Relaxed surfaces of CdIn2GeAs4 (I-42m)

Miller indices refer to the conventional cell with roughly a = 6.1 Å, c = 11.9 Å. A slab's termination, or an adsorbate's site, needn't be the most stable one. Unless it was free, the lattice is the bulk crystal's, which may come from another functional.

A (110) slab (12 As, 3 Cd, 3 Ge and 6 In atoms), relaxed in r2SCAN+rVV10 with the first 8 atoms held:
24
Lattice="7.2323 0 0 -2.2154 6.8846 0 0 0 25.1562" pbc="T T F"
As 6.109 0.819 11.449
In 3.616 0 11.577
In -1.108 3.442 11.577
As 1.385 4.261 11.705
Cd 0 0 13.707
As 2.453 1.006 13.707
Ge 2.508 3.442 13.707
As 4.811 4.241 13.707
As 1.521 4.162 6.831
As 6.265 0.705 7.306
In -0.704 3.306 7.768
In 1.654 6.542 7.768
Cd 2.383 3.534 9.304
Ge 0.001 -0.001 9.425
As 2.293 0.86 9.459
As 4.901 4.438 9.459
As 1.375 4.268 15.684
In 3.574 0.004 15.898
In 6.107 3.481 15.898
As 6.081 0.839 15.974
Cd 2.881 3.171 17.542
Ge -1.865 6.63 17.472
As 2.427 0.632 18.212
As 5.159 4.381 18.212

A (102) slab (20 As, 5 Cd, 5 Ge and 10 In atoms), relaxed in r2SCAN+rVV10:
40
Lattice="6.0236 0 0 0 16.7866 0 0 0 22.9977" pbc="T T F"
As 4.672 8.385 6.867
As 4.448 12.701 7.011
As 4.804 4.005 7.171
As 4.439 16.497 7.172
Cd 3.404 6.216 7.61
In 3.354 10.415 7.727
In 3.296 1.997 7.833
Ge 3.297 14.533 7.909
As 1.301 6.067 9.243
In 5.806 8.249 9.234
Ge 5.909 4.084 9.318
Cd 5.832 12.421 9.338
As 1.46 14.516 9.42
In 5.933 16.64 9.395
As 1.292 2.078 9.453
As 1.429 10.329 9.496
In 2.883 6.153 11.335
As 4.528 4.071 11.361
Cd 2.981 1.909 11.499
As 4.324 8.348 11.462
Ge 2.834 10.302 11.499
As 4.324 12.256 11.536
As 4.528 16.533 11.636
In 2.883 14.451 11.662
As 1.292 1.74 13.545
As 1.429 10.276 13.502
In 5.933 3.965 13.603
As 1.46 6.089 13.578
Cd 5.832 8.184 13.66
Ge 5.909 16.521 13.68
In 5.806 12.356 13.764
As 1.301 14.538 13.755
Ge 3.297 6.071 15.088
In 3.296 1.821 15.165
In 3.354 10.189 15.27
Cd 3.404 14.389 15.388
As 4.439 4.108 15.826
As 4.804 16.599 15.827
As 4.448 7.903 15.987
As 4.672 12.22 16.131

A (103) slab (32 As, 8 Cd, 8 Ge and 16 In atoms), relaxed in r2SCAN+rVV10:
64
Lattice="6.0236 0 0 0 21.5223 0 0 0 27.4671" pbc="T T F"
As 1.379 5.096 7.343
Ge 0.709 2.831 7.897
As 3.638 15.082 8.007
As 1.978 9.34 8.234
As 4.718 19.712 8.267
In 0.39 7.258 8.435
In 3.179 17.606 8.68
As 4.505 2.649 8.874
Cd 3.277 0.239 9.041
Cd 0.542 11.303 9.151
As 1.782 13.804 9.162
In 3.045 4.787 9.376
In 5.732 15.342 9.759
As 4.411 6.965 10.042
As 1.124 17.54 10.259
Ge 3.064 8.985 10.378
Ge 5.838 19.564 10.426
As 1.266 0.003 10.745
As 4.46 10.983 10.813
In 5.929 2.248 11.111
In 2.895 13.093 11.435
As 1.58 4.266 11.549
Cd 0.065 6.378 12.025
As 4.536 15.014 12.069
As 1.625 8.528 12.337
Cd 2.845 17.068 12.253
As 4.443 19.196 12.414
In 5.964 10.47 12.934
In 2.818 21.213 12.868
As 4.315 1.864 13.146
Ge 2.959 3.852 13.511
As 1.367 12.604 13.502
As 4.379 5.799 13.965
Ge 5.971 14.551 13.956
As 1.303 16.538 14.321
In 2.952 7.933 14.533
In 5.83 18.712 14.599
As 4.637 9.875 15.13
As 1.432 20.729 15.054
Cd 5.857 1.334 15.214
As 1.524 3.389 15.398
Cd 3.077 12.025 15.442
As 4.592 14.137 15.918
In 5.907 5.31 16.032
In 2.917 16.155 16.356
As 1.448 7.419 16.654
As 4.278 18.4 16.722
Ge 2.826 20.361 17.041
Ge 0.053 9.418 17.089
As 4.135 0.862 17.208
As 1.399 11.438 17.425
In 2.72 3.061 17.708
In 0.034 13.615 18.091
As 4.793 4.598 18.305
Cd 3.554 7.1 18.316
Cd 0.265 18.164 18.427
As 1.493 15.753 18.593
In 0.167 0.797 18.787
In 3.402 11.145 19.032
As 4.989 9.062 19.233
As 1.706 20.213 19.2
As 0.627 3.321 19.46
Ge 3.72 15.571 19.57
As 4.391 13.306 20.125

A (211) slab (16 As, 4 Cd, 4 Ge and 8 In atoms), relaxed in r2SCAN+rVV10 with the first 12 atoms held:
32
Lattice="7.2323 0 0 -0.293 11.1708 0 0 0 24.4178" pbc="T T F"
As 4.668 5.435 10.282
Cd 2.215 6.365 10.665
As 3.6 1.662 10.891
In 1.108 2.37 11.321
As 2.009 8.808 11.673
Ge 6.939 9.547 11.978
As 1.092 4.747 12.44
In 5.832 5.553 12.634
As 7.177 0.628 12.907
Cd 4.724 1.558 13.29
As 5.816 8.027 13.516
In 3.323 8.735 13.946
As 3.469 2.539 7.241
As 2.892 0.097 7.376
In 1.42 4.041 8.001
As 1.439 6.61 8.039
Cd 0.245 11.105 8.449
As 6.941 2.395 9.046
In 6.4 6.988 9.107
Ge 4.658 3.139 9.341
As 5.839 9.509 9.769
In 3.259 10.426 9.838
As 4.373 4.072 14.23
Ge 2.078 4.931 14.67
As 3.314 11.084 15.083
In 1.191 0.919 15.283
Cd 0.123 8.336 15.635
As 2.395 7.052 15.787
In 5.972 3.25 16.058
As 1.3 3.357 16.374
Ge 5.4 0.613 16.459
As 6.943 10.497 17.098
